Relaxed structures: amorphous Al37Hf36Si27 oxide

A learned potential made each cell by melting and quenching, and DFT then relaxed it at 0 K.

A cell of the glass, with its volume free (Al14Hf13O67Si10), relaxed in r2SCAN+rVV10:
104
Lattice="10.6516 0 0 0 10.6516 0 0 0 10.6516" pbc="T T T"
Hf 1.67 2.706 0.425
O 8.499 4.237 0.749
Hf 6.917 10.602 0.775
Si 4.489 5.568 0.93
O 5.788 6.515 0.974
Al 2.639 8.277 1.098
Hf 9.258 2.285 1.19
O 10.423 5.557 1.345
O 3.233 6.509 1.438
O 2.755 9.971 1.582
O 5.762 1.212 1.651
O 0.452 1.556 1.664
O 1.13 7.688 1.692
O 7.808 8.975 1.742
O 5.23 9.39 1.735
O 3.029 1.809 1.841
Al 4.255 0.362 1.922
O 2.002 4.14 1.863
O 4.812 4.316 1.942
Al 1.482 5.87 2.018
Si 9.098 4.928 2.136
Hf 6.201 7.856 2.362
O 8.469 0.866 2.6
O 0.088 9.823 2.835
Hf 1.664 0.411 2.921
O 8.131 5.953 2.93
O 7.173 3.243 2.985
O 9.573 3.564 2.962
Al 3.038 3.264 3.098
Si 5.717 3.795 3.201
Al 0.791 8.092 3.36
Hf 8.853 9.567 3.381
O 3.799 0.218 3.714
O 1.278 6.343 3.719
O 4.571 7.618 3.693
O 4.69 2.697 3.795
O 1.976 2.149 4.136
O 3.171 4.759 4.08
O 9.839 7.939 4.13
Hf 8.326 2.149 4.238
O 5.901 5.179 4.163
O 7.334 8.206 4.195
O 2.069 9.082 4.23
Al 4.343 6.013 4.511
Al 3.981 9.186 4.51
Al 4.947 1.222 4.891
O 10.304 1.604 4.879
Hf 7.556 6.285 4.912
O 5.518 10.066 5.077
Al 1.853 5.548 5.237
O 8.481 10.479 5.197
O 6.678 1.798 5.282
Si 1.023 2.422 5.435
O 9.539 5.794 5.404
O 0.972 4.004 5.708
Al 10.102 7.649 5.846
O 8.675 3.285 6
O 3.505 6.093 6.024
O 6.021 7.188 5.968
O 0.135 9.456 6.036
O 1.073 7.03 6.143
Al 1.793 8.692 6.112
Al 9.989 0.361 6.213
O 3.925 1.847 6.222
O 3.552 8.668 6.153
Hf 6.917 9.215 6.208
Si 9.288 4.679 6.575
O 1.149 1.359 6.71
O 5.769 3.681 6.85
O 7.768 5.422 6.88
O 8.693 7.949 6.907
O 6.71 0.243 7.414
Hf 7.194 2.272 7.36
Si 4.484 2.845 7.368
Hf 4.566 7.245 7.366
O 9.116 1.021 7.626
O 5.678 8.88 7.832
O 3.324 3.875 7.913
O 10.146 4.66 7.901
O 1.648 8.932 7.897
O 3.78 10.464 8.198
Hf 1.954 0.484 8.404
O 5.336 1.844 8.416
Si 7.162 5.297 8.436
O 2.695 6.439 8.448
Si 5.363 10.573 8.395
O 5.735 6.011 8.492
Al 9.062 7.763 8.72
O 7.61 3.768 8.793
Si 1.636 7.707 8.937
Si 2.886 4.903 9.072
Al 9.342 0.193 9.212
O 0.106 7.124 9.172
O 8.312 6.22 9.279
O 8.644 9.267 9.376
O 0.387 0.176 9.519
O 2.597 1.902 9.587
O 1.505 4.628 9.878
Hf 9.992 4.916 9.882
O 5.805 10.344 9.914
O 2.576 8.292 10.073
O 4.047 4.858 10.208
O 10.401 2.976 10.326
O 8.38 1.065 10.484

A cell of the glass, with its volume free (Al12Hf13O62Si9), relaxed in r2SCAN+rVV10:
96
Lattice="10.3968 0 0 0 10.3968 0 0 0 10.3968" pbc="T T T"
O 3.283 5.944 0.101
O 1.52 9.784 0.106
Hf 6.678 3.26 0.291
O 8.036 7.302 0.419
Hf 9.983 3.009 0.539
Hf 3.629 1.383 0.911
O 0.95 4.833 0.929
O 0.779 7.328 0.904
O 6.807 9.811 0.928
O 8.123 2.144 1.106
O 5.271 7.049 1.178
O 5.576 1.791 1.285
Hf 9.501 6.251 1.392
Si 3.718 6.805 1.401
Si 1.484 8.704 1.373
O 3.02 8.242 1.645
O 8.958 4.347 1.862
O 6.17 4.287 1.98
Hf 6.799 7.878 1.993
O 3.407 3.258 2.086
O 0.747 2.681 2.254
Al 1.911 4.209 2.268
Hf 7.276 0.8 2.357
O 3.136 0.555 2.62
O 3.416 5.705 2.564
O 0.718 9.413 2.57
Al 4.587 4.38 2.733
O 7.835 6.319 2.702
O 9.367 0.892 3.062
O 7.868 9.281 3.141
O 10.139 7.125 3.238
O 5.646 0.037 3.451
Si 10.297 2.12 3.538
Hf 7.658 4.436 3.51
Si 4.149 0.64 3.85
O 1.25 4.889 3.789
O 7.081 2.314 4.001
O 5.891 7.55 3.984
Hf 9.764 9.321 4.034
O 9.409 3.39 4.232
Si 0.87 6.445 4.193
O 2.097 7.436 4.341
O 5.139 4.607 4.39
O 4.176 2.025 4.738
O 0.902 1.877 4.762
Hf 6.797 9.143 4.98
O 3.686 10.005 5.033
O 8.372 0.35 5.319
O 7.466 5.561 5.266
Al 5.753 6.232 5.321
O 8.578 8.134 5.347
Al 2.383 8.824 5.316
O 0.823 9.74 5.4
Si 7.298 1.587 5.496
O 0.051 6.086 5.564
Al 4.142 3.745 5.713
Hf 0.416 3.918 5.703
O 6.059 0.554 5.924
O 2.391 3.869 6.111
Al 8.749 6.481 6.238
Al 0.994 0.819 6.414
Al 4.295 0.897 6.43
O 5.96 7.905 6.411
O 4.727 5.416 6.624
O 7.356 2.698 6.657
O 2.809 8.357 6.864
O 2.641 1.158 7.013
O 0.357 2.365 7.064
O 4.618 2.665 7.118
O 9.399 4.715 7.106
O 4.675 9.965 7.678
O 8.191 6.925 7.831
Si 5.549 8.6 7.813
Al 6.155 2.856 7.921
Hf 2.046 2.913 8.134
O 0.916 10.251 8.105
O 2.403 4.893 8.523
Hf 4.223 5.649 8.591
Hf 2.769 9.161 8.604
Si 9.491 4.699 8.704
O 4.684 7.593 8.72
O 6.79 9.111 8.769
O 0.29 3.627 9.122
O 5.642 4.214 9.09
O 1.977 7.527 9.107
O 6.408 1.686 9.226
Al 8.253 7.994 9.168
O 10.026 5.997 9.54
O 8.316 4.003 9.621
O 9.421 9.17 9.567
Si 0.176 10.229 9.555
Al 6.023 0.031 9.847
O 2.601 2.256 9.887
Al 1.48 6.057 9.927
O 4.265 10.261 10.135
O 10.167 1.236 10.159

A cell of the glass, with its volume free (Al14Hf13O67Si10), relaxed in r2SCAN+rVV10:
104
Lattice="10.9125 0 0 0 10.9125 0 0 0 10.9125" pbc="T T T"
O 6.947 9.784 0.032
O 5.903 4.336 0.149
O 7.316 1.443 0.457
Hf 7.415 7.829 0.477
O 2.102 4.411 0.613
O 1.447 10.058 0.813
Hf 3.544 10.652 0.83
Hf 0.045 8.309 0.868
Hf 5.658 2.452 1.082
Si 9.804 2.759 1.323
O 9.836 9.957 1.526
O 9.313 4.204 1.598
O 7.348 6.18 1.664
Hf 7.882 10.771 1.72
O 5.378 0.439 1.833
O 2.514 1.239 1.764
O 0.45 2.544 1.751
Hf 0.484 0.44 2.045
O 9.333 1.364 2.042
O 4.294 3.552 2.045
O 3.835 9.146 1.984
O 3.824 6.232 2.121
Hf 2.391 3.214 2.185
Hf 5.521 5.301 2.301
O 10.166 6.765 2.334
Al 8.812 5.602 2.445
O 7.344 8.885 2.352
O 6.714 3.427 2.641
O 1.388 7.853 2.607
Al 3.195 7.727 2.771
Al 5.371 0.253 3.599
Si 0.27 7.131 3.58
O 7.154 0.526 3.686
O 5.86 6.823 3.698
Al 6.531 8.399 3.814
O 1.01 0.199 3.887
O 4.211 1.436 3.966
O 2.462 3.784 4.123
O 8.412 5.302 4.095
O 10.406 8.244 4.432
O 5.356 9.61 4.41
O 5.229 4.605 4.481
O 0.791 5.956 4.495
O 3.48 7.586 4.529
O 9.31 10.574 4.477
O 8.771 2.395 4.582
Hf 7.326 3.785 4.552
Si 8.304 0.895 4.862
Al 4.675 6.311 5.028
O 7.745 8.508 5.119
Hf 4.171 2.853 5.235
Si 9.293 9.095 5.17
Si 1.741 0.199 5.321
Al 1.84 4.901 5.321
O 2.766 9.938 5.522
O 2.402 1.688 5.687
O 6.04 2.27 5.689
Al 4.202 8.931 5.651
O 3.41 5.39 6.109
O 5.364 7.506 6.188
O 8.087 0.811 6.501
O 0.652 0.324 6.569
O 7.353 3.998 6.711
Al 7.022 7.837 6.7
O 9.559 9.214 6.722
O 1.17 4.111 6.79
O 8.028 6.491 6.842
Al 7.027 2.199 7.228
O 4.673 9.757 7.319
O 3.797 3.03 7.41
Hf 1.573 2.095 7.491
Si 8.123 5.131 7.612
O 9.688 4.661 7.749
Al 3.681 4.824 7.767
O 0.458 7.047 7.828
Hf 9.918 10.765 7.831
Al 0.466 5.338 7.997
O 7.083 8.796 8.117
O 10.64 1.878 8.245
O 2.933 0.617 8.294
O 2.382 8.806 8.262
O 5.84 1.33 8.376
Si 3.467 9.967 8.366
O 8.132 2.684 8.635
O 5.133 5.069 8.599
Si 0.954 8.216 8.821
Al 4.129 1.904 8.89
O 2.37 5.287 8.853
Al 9.827 3.296 8.964
O 0.02 9.557 9
Hf 6.331 10.243 9.036
O 8.349 0.087 9.134
O 7.628 5.236 9.172
O 2.327 2.757 9.387
O 0.261 4.359 9.561
Si 6.125 5.387 9.812
O 4.274 9.972 9.828
Al 8.23 1.599 9.952
Si 1.844 4.203 9.985
O 1.14 7.613 10.318
O 5.986 6.901 10.366
O 4.404 1.661 10.619
O 9.654 2.447 10.614
O 9.262 7.734 10.898

A cell of the glass, with its volume free (Al14Hf13O65Si9), relaxed in r2SCAN+rVV10:
101
Lattice="10.5572 0 0 0 10.5572 0 0 0 10.5572" pbc="T T T"
O 0.029 4.405 0.025
O 2.593 10.23 0.019
Al 6.836 3.586 0.099
Hf 3.479 5.815 0.094
O 7.345 10.223 0.432
O 8.156 4.908 0.476
O 9.806 7.667 0.51
O 5.367 4.691 0.597
Si 1.402 3.975 0.722
Hf 8.165 6.668 1.45
Si 3.316 10.174 1.441
O 0.895 2.668 1.517
O 4.978 9.935 1.502
Hf 9.274 3.25 1.588
Al 4.842 8.034 1.601
O 9.433 1.214 1.656
O 2.334 4.856 1.747
O 7.158 2.981 1.775
O 6.64 8.021 1.804
O 4.335 6.379 2.136
Si 5.438 5.148 2.195
O 3.057 8.676 2.187
O 0.369 9.508 2.244
Al 6.752 9.777 2.196
O 2.868 0.77 2.433
O 9.817 5.246 2.361
Si 9.85 0.075 2.664
O 6.877 5.597 2.682
Al 1.568 1.768 2.871
O 8.42 9.922 3.064
O 4.772 4.049 3.161
Al 1.54 8.589 3.171
O 9.016 7.39 3.294
Al 3.066 4.487 3.354
Al 7.163 3.109 3.526
O 1.075 6.948 3.457
Si 10.197 6.245 3.569
O 8.975 3.088 3.684
O 0.27 0.875 3.811
O 2.134 3.075 3.807
O 6.338 9.099 4.005
O 6.675 1.529 4.138
Al 8.058 8.542 4.299
O 7.207 4.282 4.864
O 1.641 9.328 4.855
O 2.767 5.012 5.004
O 9.947 5.618 5.07
O 4.968 6.625 5.081
Al 6.468 5.741 5.408
O 7.55 7.191 5.509
Al 1.944 3.432 5.593
O 9.173 9.108 5.63
Si 6.64 1.298 5.705
O 0.28 2.757 5.664
Hf 5.39 8.521 5.746
Hf 0.807 0.728 5.812
Hf 9.087 3.755 5.751
O 4.214 10.018 5.927
O 2.493 1.722 6
O 7.082 10.346 6.223
Si 1.919 8.578 6.314
O 5.263 1.739 6.4
O 3.274 7.729 6.545
O 7.582 2.375 6.579
O 0.741 7.535 6.594
O 5.508 4.875 6.732
Hf 3.656 5.749 6.656
Hf 9.396 7.07 6.72
O 9.722 0.607 7.038
Si 8.536 10.009 6.97
O 8.537 5.277 7.132
O 2.165 4.248 7.222
O 1.844 9.932 7.285
Hf 3.748 0.68 7.431
O 5.918 7.767 7.544
Hf 5.909 3.182 7.796
O 9.691 3.151 7.917
O 8.709 8.68 7.957
O 4.071 2.697 8.194
Al 2.431 3.102 8.533
O 7.901 0.313 8.585
O 1.881 1.437 8.613
O 4.087 5.704 8.73
Al 9.251 1.63 8.774
O 10.128 6.429 8.758
O 5.011 10.523 8.762
O 6.877 4.633 8.995
Hf 9.067 4.637 9.095
Hf 6 6.658 9.077
O 0.516 8.812 9.328
Al 1.309 10.46 9.382
O 10.17 0.424 9.713
Al 6.395 0.487 9.654
O 6.172 2.242 9.674
Si 0.377 7.315 9.902
Hf 8.902 9.31 9.914
O 7.576 7.406 10.039
O 8.609 2.749 10.1
O 2.513 3.887 10.098
O 1.757 6.699 10.375
O 4.704 7.467 10.459
